Relaxed point defects in CaNaPt2Ge (C2)

Each is one defect in a periodic cell, named by the atoms that it adds and removes. Nearby atoms may have rearranged, and its site needn't be the most stable one. Unless it was free, the lattice is the bulk crystal's, which may come from another functional.

One Ca vacancy (Ca11Ge12Na12Pt24), relaxed in r2SCAN:
59
Lattice="-9.5719 0 0.0017 14.3579 -8.559 -0.0026 16.1092 -17.118 14.9875" pbc="T T T"
Ge 9.571 -7.881 0.012
Ca 3.184 -7.793 0.84
Ca -1.597 -4.951 0.841
Ca -6.384 -2.083 0.827
Pt 12.715 -10.644 1.846
Pt 3.131 -4.94 1.818
Pt 10.403 -9.335 1.882
Pt 7.921 -7.801 1.858
Pt 5.613 -6.479 1.863
Pt 0.833 -3.623 1.853
Na 5.581 -9.249 3.098
Na 0.773 -6.397 3.094
Na -3.989 -3.555 3.064
Ge 13.608 -12 3.738
Ge 4.007 -6.279 3.741
Ge 8.805 -9.146 3.768
Na 7.244 -12.146 4.422
Na 2.554 -9.224 4.503
Na 7.063 -6.574 4.581
Pt 9.643 -13.489 5.641
Pt 11.981 -12.255 5.586
Pt 2.411 -6.474 5.616
Pt 4.934 -10.709 5.665
Pt 7.202 -9.413 5.654
Pt 0.123 -7.823 5.678
Ca 14.469 -13.529 6.622
Ca 9.614 -10.703 6.634
Ge 12.812 -16.501 7.487
Ge 8.094 -13.711 7.504
Ge 3.249 -10.866 7.452
Ca 16.24 -16.473 8.189
Ca 11.234 -13.639 8.226
Ca 6.386 -10.617 8.325
Pt 13.708 -17.935 9.319
Pt 11.192 -16.404 9.348
Pt 6.421 -13.532 9.295
Pt 4.094 -12.262 9.334
Pt 1.641 -10.705 9.298
Pt 8.92 -15.09 9.402
Na 13.689 -15.044 10.509
Na 8.876 -12.157 10.527
Na 18.429 -17.86 10.584
Ge 16.862 -20.575 11.23
Ge 12.106 -17.717 11.233
Ge 7.288 -14.851 11.233
Na 20.086 -20.685 11.899
Na 15.307 -17.832 11.893
Na 10.536 -14.971 11.92
Pt 22.539 -22.069 13.144
Pt 15.271 -20.752 13.128
Pt 17.748 -19.219 13.147
Pt 10.494 -17.896 13.127
Pt 5.702 -15.05 13.128
Pt 12.969 -16.372 13.156
Ca 17.705 -22.068 14.146
Ca 12.916 -19.211 14.167
Ca 8.134 -16.362 14.167
Ge 20.899 -22.14 14.982
Ge 16.102 -19.283 14.984
